Relaxed structures: Fm-3m Rb2TeCl6(110) on P2/c ZnWO4(110)

1 cell of Rb2TeCl6(110) on 2 of ZnWO4(110), with [1-10] along [1-10]; the film is strained by +2.5% and −3.2% in the plane and +0.8% along its normal. The learned potential PET-MAD placed the film on the substrate, for up to three pairs of terminations. DFT then relaxed up to 6 Å on each side of the interface, with the rest of the substrate held and the rest of the film rigid, and the same atoms of each slab alone.

The interface (36 Cl, 80 O, 12 Rb, 6 Te, 20 W and 20 Zn atoms), relaxed in r2SCAN+rVV10:
174
Lattice="-0.0391 7.3543 0 -9.8166 0 0 0 0 56" pbc="T T F"
O -9.085 0.321 7.546
O -4.176 0.321 7.546
O -6.92 6.488 8.776
O -2.012 6.488 8.776
W -8.402 0.09 9.076
W -3.494 0.09 9.076
O -7.724 1.824 9.427
O -2.816 1.824 9.427
O -9.292 5.501 9.462
O -4.384 5.501 9.462
Zn -8.389 3.778 9.655
Zn -3.481 3.778 9.655
O -5.066 0.366 10.26
O -0.158 0.366 10.26
O -6.588 4.178 10.264
O -1.679 4.178 10.264
W -5.995 5.893 10.547
W -1.087 5.893 10.547
Zn -6.116 2.008 10.633
Zn -1.208 2.008 10.633
O -7.509 6.775 11.166
O -2.6 6.775 11.166
O -9.284 3.026 11.282
O -4.375 3.026 11.282
O -5.266 5.697 12.191
O -0.357 5.697 12.191
O -6.985 1.99 12.408
O -2.077 1.99 12.408
W -8.535 2.971 12.926
W -3.626 2.971 12.926
Zn -8.522 6.643 12.866
Zn -3.614 6.643 12.866
O -7.772 4.571 13.114
O -2.864 4.571 13.114
O -9.439 1.061 13.168
O -4.531 1.061 13.168
O -5.175 3.277 13.965
O -0.266 3.277 13.965
O -6.857 7.103 13.998
O -1.949 7.103 13.998
W -6.077 1.366 14.22
W -1.168 1.366 14.22
Zn -6.096 5.064 14.203
Zn -1.188 5.064 14.203
O -7.629 2.349 14.725
O -2.72 2.349 14.725
O -9.311 6.029 14.878
O -4.403 6.029 14.878
O -5.335 1.265 15.849
O -0.427 1.265 15.849
O -7.018 4.945 16.002
O -2.11 4.945 16.002
Zn -8.55 2.23 16.524
Zn -3.642 2.23 16.524
W -8.57 5.928 16.507
W -3.662 5.928 16.507
O -7.79 0.191 16.729
O -2.881 0.191 16.729
O -9.472 4.017 16.762
O -4.564 4.017 16.762
O -6.857 2.702 17.604
O -1.949 2.702 17.604
O -5.214 6.23 17.571
O -0.305 6.23 17.571
Zn -6.096 0.663 17.808
Zn -1.188 0.663 17.808
W -6.116 4.32 17.825
W -1.208 4.32 17.825
O -7.668 5.303 18.331
O -2.759 5.303 18.331
O -9.311 1.629 18.483
O -4.403 1.629 18.483
O -5.375 4.219 19.455
O -0.466 4.219 19.455
O -7.018 0.544 19.607
O -2.11 0.544 19.607
W -8.57 1.528 20.113
W -3.662 1.528 20.113
Zn -8.589 5.184 20.13
Zn -3.681 5.184 20.13
O -7.829 3.145 20.334
O -2.92 3.145 20.334
O -9.511 6.971 20.367
O -4.603 6.971 20.367
O -5.209 1.84 21.172
O -0.296 1.824 21.175
O -6.896 5.666 21.218
O -2.013 5.667 21.215
Zn -1.261 3.591 21.442
W -6.159 7.28 21.408
W -1.238 7.262 21.433
Zn -6.142 3.608 21.462
O -2.744 0.922 21.917
O -7.667 0.886 21.953
O -9.41 4.521 22.091
O -4.485 4.606 22.143
O -5.342 7.234 23.024
O -0.54 7.167 23.072
O -7.132 3.405 23.188
O -2.22 3.52 23.209
Zn -3.63 0.932 23.658
W -8.661 4.348 23.715
Zn -8.582 0.815 23.79
W -3.728 4.473 23.77
O -7.943 6 23.875
O -9.58 2.517 24.061
O -4.615 2.622 24.065
O -3.065 6.137 24.069
Zn -6.249 6.535 24.664
O -0.396 4.714 24.825
O -6.726 1.117 24.898
O -2.094 1.268 24.9
O -5.331 4.832 24.877
Zn -1.305 6.559 25.013
W -6.193 2.858 25.203
W -1.333 2.905 25.198
O -7.739 3.799 25.548
O -2.838 3.874 25.558
Cl -9.149 0.063 26.042
O -5.555 2.767 26.791
O -0.76 2.724 26.866
Cl -1.927 6.092 27.304
Rb -8.718 4.635 28.121
Rb -4.134 4.392 28.515
Te -1.184 1.097 28.563
Cl -3.692 1.192 28.695
Cl -8.533 1.187 29.018
Cl -1.291 3.054 30.04
Cl -6.196 6.497 30.291
Cl -6.232 2.901 30.502
Cl -1.314 6.997 30.517
Rb -3.807 1.139 32.225
Cl -8.758 4.787 32.175
Te -6.229 4.79 32.177
Cl -3.681 4.782 32.167
Rb -8.614 1.147 32.331
Cl -6.201 2.992 33.99
Cl -1.32 2.954 34.029
Cl -6.253 6.63 33.984
Cl -1.309 6.67 34.029
Cl -8.585 1.128 35.818
Cl -3.829 1.149 35.814
Te -1.298 1.134 35.816
Rb -8.684 4.812 35.816
Rb -3.766 4.818 35.816
Cl -6.198 2.993 37.645
Cl -1.325 2.953 37.6
Cl -6.248 6.632 37.645
Cl -1.312 6.67 37.606
Rb -8.655 1.141 39.432
Rb -3.756 1.135 39.432
Cl -8.757 4.826 39.43
Te -6.226 4.811 39.432
Cl -3.696 4.806 39.434
Cl -6.201 2.992 41.222
Cl -6.253 6.63 41.216
Cl -1.32 2.954 41.261
Cl -1.309 6.67 41.261
Cl -3.829 1.111 43.018
Te -1.296 1.136 43.042
Cl -8.58 1.158 43.015
Rb -8.658 4.816 43.08
Rb -3.789 4.814 43.08
Cl -1.312 2.923 44.887
Cl -6.209 3.059 44.872
Cl -6.238 6.57 44.879
Cl -1.315 6.705 44.889
Rb -8.47 1.134 46.442
Rb -3.936 1.145 46.451
Cl -8.763 4.805 46.717
Cl -3.68 4.825 46.714
Te -6.222 4.813 46.807
Cl -6.218 2.887 48.429
Cl -6.235 6.731 48.433

The strained slab of Fm-3m Rb2TeCl6(110) alone (36 Cl, 12 Rb and 6 Te atoms), relaxed in r2SCAN+rVV10:
54
Lattice="-0.0391 7.3543 0 -9.8166 0 0 0 0 35.84" pbc="T T F"
Cl -1.312 3.038 7.121
Cl -1.331 6.583 7.125
Cl -8.576 1.149 8.843
Cl -3.842 1.121 8.846
Te -1.301 1.136 8.76
Rb -8.874 4.82 9.096
Rb -3.582 4.809 9.101
Cl -1.315 2.907 10.68
Cl -6.209 3.022 10.671
Cl -6.246 6.601 10.671
Cl -1.324 6.721 10.683
Rb -8.684 1.138 12.456
Rb -3.733 1.138 12.458
Cl -8.761 4.789 12.526
Te -6.229 4.812 12.505
Cl -3.696 4.836 12.53
Cl -6.205 2.994 14.286
Cl -1.324 2.957 14.325
Cl -6.257 6.633 14.28
Cl -1.313 6.673 14.325
Cl -8.589 1.13 16.114
Te -1.302 1.136 16.112
Cl -3.833 1.151 16.11
Rb -8.688 4.815 16.112
Rb -3.77 4.82 16.112
Cl -6.202 2.995 17.941
Cl -1.329 2.955 17.896
Cl -6.252 6.634 17.941
Cl -1.316 6.672 17.902
Rb -8.659 1.143 19.728
Rb -3.76 1.137 19.728
Cl -8.761 4.828 19.726
Te -6.23 4.813 19.728
Cl -3.7 4.808 19.73
Cl -6.205 2.994 21.518
Cl -6.257 6.633 21.512
Cl -1.324 2.957 21.557
Cl -1.313 6.673 21.557
Cl -3.833 1.113 23.314
Te -1.3 1.138 23.338
Cl -8.584 1.16 23.311
Rb -8.662 4.818 23.377
Rb -3.793 4.816 23.375
Cl -1.316 2.925 25.183
Cl -6.213 3.061 25.168
Cl -6.242 6.572 25.175
Cl -1.319 6.707 25.186
Rb -8.474 1.136 26.738
Rb -3.94 1.147 26.747
Cl -8.767 4.807 27.013
Cl -3.684 4.827 27.01
Te -6.226 4.815 27.103
Cl -6.222 2.889 28.726
Cl -6.239 6.733 28.729

The interface (36 Cl, 80 O, 12 Rb, 6 Te, 20 W and 20 Zn atoms), relaxed in r2SCAN+rVV10:
174
Lattice="-0.0391 7.3543 0 -9.8166 0 0 0 0 56" pbc="T T F"
O -6.193 1.726 7.36
O -1.285 1.726 7.36
O -5.586 4.654 7.592
O -0.678 4.654 7.592
W -6.214 3.131 8.364
W -1.306 3.131 8.364
Zn -5.754 6.286 8.459
Zn -0.846 6.286 8.459
O -7.893 3.531 8.759
O -2.985 3.531 8.759
O -9.196 0.104 8.872
O -4.288 0.104 8.872
O -5.377 2.743 9.933
O -0.469 2.743 9.933
O -6.985 6.388 9.973
O -2.077 6.388 9.973
W -8.498 0.027 10.499
W -3.589 0.027 10.499
Zn -8.591 3.642 10.578
Zn -3.683 3.642 10.578
O -9.487 5.458 10.728
O -4.578 5.458 10.728
O -7.76 1.621 10.761
O -2.852 1.621 10.761
O -5.144 0.314 11.569
O -0.236 0.314 11.569
O -6.857 4.178 11.628
O -1.949 4.178 11.628
Zn -6.064 2.11 11.799
Zn -1.155 2.11 11.799
W -6.091 5.77 11.856
W -1.183 5.77 11.856
O -7.644 6.737 12.33
O -2.736 6.737 12.33
O -9.28 3.071 12.508
O -4.372 3.071 12.508
O -5.335 5.665 13.47
O -0.427 5.665 13.47
O -6.979 1.991 13.622
O -2.071 1.991 13.622
W -8.531 2.974 14.128
W -3.623 2.974 14.128
Zn -8.55 6.631 14.145
Zn -3.642 6.631 14.145
O -7.79 4.592 14.349
O -2.881 4.592 14.349
O -9.433 1.063 14.382
O -4.525 1.063 14.382
O -5.175 3.277 15.191
O -0.266 3.277 15.191
O -6.857 7.103 15.224
O -1.949 7.103 15.224
W -6.077 1.366 15.446
W -1.168 1.366 15.446
Zn -6.096 5.064 15.429
Zn -1.188 5.064 15.429
O -7.629 2.349 15.951
O -2.72 2.349 15.951
O -9.311 6.029 16.104
O -4.403 6.029 16.104
O -5.335 1.265 17.075
O -0.427 1.265 17.075
O -7.018 4.945 17.228
O -2.11 4.945 17.228
W -8.57 5.928 17.733
W -3.662 5.928 17.733
Zn -8.55 2.23 17.75
Zn -3.642 2.23 17.75
O -7.79 0.191 17.955
O -2.881 0.191 17.955
O -9.472 4.017 17.988
O -4.564 4.017 17.988
O -6.857 2.702 18.829
O -1.949 2.702 18.829
O -5.214 6.23 18.797
O -0.305 6.23 18.797
Zn -6.096 0.663 19.034
Zn -1.188 0.663 19.034
W -6.116 4.32 19.051
W -1.208 4.32 19.051
O -7.668 5.303 19.557
O -2.759 5.303 19.557
O -9.311 1.629 19.709
O -4.403 1.629 19.709
O -5.363 4.213 20.672
O -0.461 4.21 20.667
O -6.992 0.542 20.84
O -2.096 0.556 20.842
W -8.564 1.504 21.33
W -3.636 1.504 21.314
Zn -8.597 5.155 21.37
Zn -3.668 5.182 21.39
O -7.784 3.089 21.566
O -2.905 3.127 21.559
O -9.495 6.962 21.603
O -4.59 6.978 21.568
O -0.274 1.821 22.415
O -6.9 5.624 22.402
O -1.997 5.697 22.449
O -5.13 1.82 22.506
Zn -6.074 3.618 22.645
Zn -1.215 3.625 22.587
W -6.161 7.217 22.64
W -1.197 7.272 22.72
O -7.641 0.857 23.203
O -2.714 0.921 23.206
O -9.354 4.518 23.214
O -4.397 4.568 23.339
O -5.391 7.081 24.235
O -0.452 7.159 24.309
O -6.893 3.761 24.438
O -1.881 3.779 24.459
Zn -4.079 1.073 24.578
W -8.62 3.996 24.79
W -3.554 4.153 24.889
Zn -8.606 0.675 24.976
O -9.254 2.436 25.391
O -4.208 2.618 25.588
O -8.894 5.268 25.95
O -3.571 5.443 26.064
Cl -7.067 0.241 26.609
Cl -6.535 4.021 27.497
Rb -9.201 5.578 28.689
Cl -4.139 1.692 28.813
Te -6.673 1.916 28.779
Rb -4.143 5.643 28.847
Cl -9.181 2.079 28.926
Cl -6.793 7.224 30.378
Cl -1.852 3.657 30.577
Cl -1.708 7.269 30.592
Cl -6.543 3.322 30.777
Rb -9.104 1.709 32.405
Rb -4.144 1.659 32.406
Cl -9.049 5.381 32.38
Te -1.759 5.424 32.389
Cl -4.297 5.477 32.406
Cl -6.666 3.581 34.22
Cl -1.73 3.619 34.181
Cl -6.655 7.297 34.22
Cl -1.782 7.257 34.175
Cl -9.175 1.776 36.005
Te -6.644 1.761 36.007
Cl -4.114 1.755 36.009
Rb -9.112 5.444 36.007
Rb -4.213 5.439 36.007
Cl -6.671 3.58 37.791
Cl -1.727 3.62 37.836
Cl -6.658 7.296 37.797
Cl -1.777 7.258 37.836
Rb -9.101 1.762 39.623
Rb -4.184 1.767 39.623
Cl -9.042 5.432 39.625
Te -1.755 5.438 39.623
Cl -4.286 5.453 39.621
Cl -1.73 3.619 41.413
Cl -1.782 7.257 41.407
Cl -6.666 3.581 41.452
Cl -6.655 7.297 41.452
Cl -9.175 1.737 43.209
Te -6.642 1.763 43.233
Cl -4.109 1.785 43.206
Rb -9.134 5.44 43.27
Rb -4.187 5.443 43.271
Cl -6.658 3.55 45.078
Cl -1.738 3.685 45.063
Cl -1.767 7.196 45.07
Cl -6.661 7.332 45.08
Rb -9.282 1.772 46.642
Rb -3.999 1.76 46.633
Cl -4.292 5.431 46.908
Cl -9.026 5.451 46.905
Te -1.751 5.439 46.998
Cl -1.725 0.003 48.624
Cl -1.747 3.513 48.62
